Relaxed point defects in LaNi2ZnAl4 (Immm)

Each is one defect in a periodic cell, named by the atoms that it adds and removes. Nearby atoms may have rearranged, and its site needn't be the most stable one. Unless it was free, the lattice is the bulk crystal's, which may come from another functional.

One interstitial Si atom (Al32La8Ni16SiZn8), relaxed in r2SCAN with the lattice free:
65
Lattice="-8.0622 6.996 0 0 -6.9961 9.7708 16.1243 -13.9921 19.5415" pbc="T T T"
Al -6.052 4.847 1.562
Ni -4.077 3.513 2.321
Ni -2.046 0.055 2.585
Al -4.068 1.324 3.296
Al 0.051 -1.286 3.376
La 2.002 -3.483 4.887
Zn -2.086 0.015 4.88
Al -0.071 -1.301 6.421
Al -4.083 1.348 6.462
Ni -2.046 -0.024 7.175
Ni -0.085 -3.483 7.428
Al 1.864 -4.813 8.058
Al 1.864 -2.153 8.058
Al -2.077 -2.159 8.205
La 4.004 -6.783 9.766
Zn -0.076 -3.483 9.766
Si 3.121 -3.483 9.766
Al -2.077 -4.807 11.326
Al -2.077 -2.159 11.326
Al 1.864 -4.813 11.473
Al 1.864 -2.153 11.473
Ni -0.085 -3.483 12.103
Ni 1.991 -6.974 12.331
Ni 6.016 -7.02 12.356
Al 3.994 -8.29 13.067
Al 7.991 -8.297 13.111
Al -0.071 -5.665 13.111
Al 3.979 -5.648 13.069
La 10.064 -10.479 14.644
La -2.055 -3.483 14.57
Zn 2.033 -6.981 14.651
Zn 5.977 -6.981 14.651
Al 3.979 -8.314 16.233
Al 8.113 -8.282 16.155
Al 0.051 -5.68 16.155
Al 3.994 -5.672 16.235
Ni 6.016 -6.941 16.946
Ni 1.991 -6.988 16.971
Ni 8.123 -10.479 17.151
Ni 12.048 -10.479 17.211
Ni 4.015 -10.479 17.441
Al 6.137 -11.82 17.639
Al 6.137 -9.138 17.639
Al 10.072 -11.813 17.97
Al 10.072 -9.145 17.97
La 7.997 -13.919 19.536
Zn 5.439 -10.479 19.536
Zn 8.095 -10.479 19.536
Zn 12.059 -10.479 19.536
La 4.004 -7.179 19.536
La 7.997 -7.039 19.536
Al 10.072 -11.813 21.103
Al 6.137 -11.82 21.434
Al 6.137 -9.138 21.434
Ni 4.015 -10.479 21.632
Ni 8.123 -10.479 21.922
Ni 10.053 -13.984 22.102
Al 12.041 -15.31 22.84
Al 8.113 -12.676 22.918
Zn 10.095 -13.977 24.422
La 14.069 -17.475 24.503
Al 12.056 -15.286 26.006
Al 7.991 -12.661 25.962
Ni 10.053 -13.97 26.742
Al 14.047 -18.799 27.746
